Relaxed point defects in LaPt3 (Pm-3m)

Each is one defect in a periodic cell, named by the atoms that it adds and removes. Nearby atoms may have rearranged, and its site needn't be the most stable one. Unless it was free, the lattice is the bulk crystal's, which may come from another functional.

One interstitial B atom (BLa16Pt48), relaxed in r2SCAN with the lattice free:
65
Lattice="-8.4469 -8.4469 0 0 8.4469 8.4469 16.8937 16.8937 -16.8937" pbc="T T T"
Pt 12.69 14.792 -14.774
Pt 14.796 16.898 -14.774
Pt 10.572 14.792 -12.656
Pt 14.796 19.016 -12.656
Pt 4.236 6.346 -10.551
Pt 6.348 8.459 -10.551
Pt 8.453 10.569 -10.551
Pt 10.572 12.688 -10.551
Pt 8.461 14.793 -10.551
Pt 10.572 16.898 -10.55
Pt 12.69 19.016 -10.55
Pt 14.795 21.127 -10.551
La 4.263 8.431 -8.466
Pt 6.348 10.569 -8.446
La 8.464 12.677 -8.435
Pt 10.572 14.793 -8.446
Pt 14.795 23.24 -8.438
Pt 0.015 2.123 -6.327
Pt 2.125 4.233 -6.327
Pt 4.243 6.346 -6.327
Pt 6.348 8.451 -6.327
Pt 4.314 10.569 -6.327
Pt 6.348 12.688 -6.327
Pt 8.453 14.793 -6.327
Pt 10.572 16.828 -6.327
B 10.572 19.016 -6.327
La 0.017 4.23 -4.22
Pt 2.125 6.346 -4.209
La 4.263 8.431 -4.189
Pt 6.348 10.569 -4.209
La 4.263 12.708 -4.189
Pt 6.348 14.793 -4.217
La 8.433 16.878 -4.189
Pt 10.572 19.016 -4.139
Pt -4.211 -2.101 -2.104
Pt -2.098 0.012 -2.104
Pt 0.007 2.123 -2.104
Pt 2.125 4.241 -2.104
Pt 0.014 6.346 -2.104
Pt 2.125 8.451 -2.104
Pt 4.243 10.569 -2.104
Pt 6.348 12.68 -2.104
La -4.214 0.015 0.012
Pt -2.098 2.123 0.001
La -0.013 4.261 -0.019
Pt 2.125 6.346 0.001
La 0.017 8.462 0.012
Pt 2.125 10.569 0.009
La 4.233 12.677 0.012
Pt 6.348 14.793 0.009
Pt -6.322 -4.136 2.12
Pt -4.212 2.123 2.12
Pt -0.064 2.123 2.12
Pt -2.098 4.241 2.12
Pt 0.007 6.346 2.12
Pt 2.125 8.459 2.12
La -4.214 0.015 4.227
La -4.214 4.23 4.227
Pt -2.098 6.346 4.23
La 0.017 8.462 4.227
Pt 2.125 10.569 4.23
La -0.013 4.261 4.258
Pt -6.322 2.123 8.378
La -4.184 4.261 8.428
La -0.013 8.431 8.428
